Relaxed structures: Fe6Ga2N

In Fe6Ga2N, every Ga atom was replaced by Al, Sc or In. Each began in the structure of Fe6Ga2N, and the atoms and the lattice relaxed within its symmetry.

Fe6Al2N (P4/mmm), spin-polarized, relaxed in r2SCAN (VASP) (doubtful):
{"group": "P4/mmm", "cell": {"a": 3.772, "c": 7.267}, "sites": [["Al", "2h", 0.5, 0.5, 0.2578], ["Fe", "2e", 0, 0.5, 0.5], ["Fe", "2f", 0, 0.5, 0], ["Fe", "2g", 0, 0, 0.2715], ["N", "1a", 0, 0, 0]]}

Fe6Sc2N (P4/mmm), spin-polarized, relaxed in r2SCAN (VASP) (doubtful):
{"group": "P4/mmm", "cell": {"a": 4.075, "c": 6.788}, "sites": [["Fe", "2e", 0, 0.5, 0.5], ["Fe", "2f", 0, 0.5, 0], ["Fe", "2g", 0, 0, 0.2881], ["N", "1a", 0, 0, 0], ["Sc", "2h", 0.5, 0.5, 0.25]]}

Fe6In2N (P4/mmm), spin-polarized, relaxed in r2SCAN (VASP) (doubtful):
{"group": "P4/mmm", "cell": {"a": 3.868, "c": 7.752}, "sites": [["Fe", "2e", 0, 0.5, 0.5], ["Fe", "2f", 0, 0.5, 0], ["Fe", "2g", 0, 0, 0.2738], ["In", "2h", 0.5, 0.5, 0.2554], ["N", "1a", 0, 0, 0]]}

Fe6Sc2N (P4/mmm), held on the lattice of Fe6Ga2N, spin-polarized, relaxed in PBEsol (VASP):
{"group": "P4/mmm", "cell": {"a": 3.703, "c": 7.051}, "sites": [["Fe", "2e", 0, 0.5, 0.5], ["Fe", "2f", 0, 0.5, 0], ["Fe", "2g", 0, 0, 0.2735], ["N", "1a", 0, 0, 0], ["Sc", "2h", 0.5, 0.5, 0.2485]]}

Fe6Sc2N (P4/mmm), held on the lattice of Fe6Ga2N, spin-polarized, relaxed in r2SCAN (VASP) (doubtful):
{"group": "P4/mmm", "cell": {"a": 3.763, "c": 7.424}, "sites": [["Fe", "2e", 0, 0.5, 0.5], ["Fe", "2f", 0, 0.5, 0], ["Fe", "2g", 0, 0, 0.2843], ["N", "1a", 0, 0, 0], ["Sc", "2h", 0.5, 0.5, 0.2455]]}
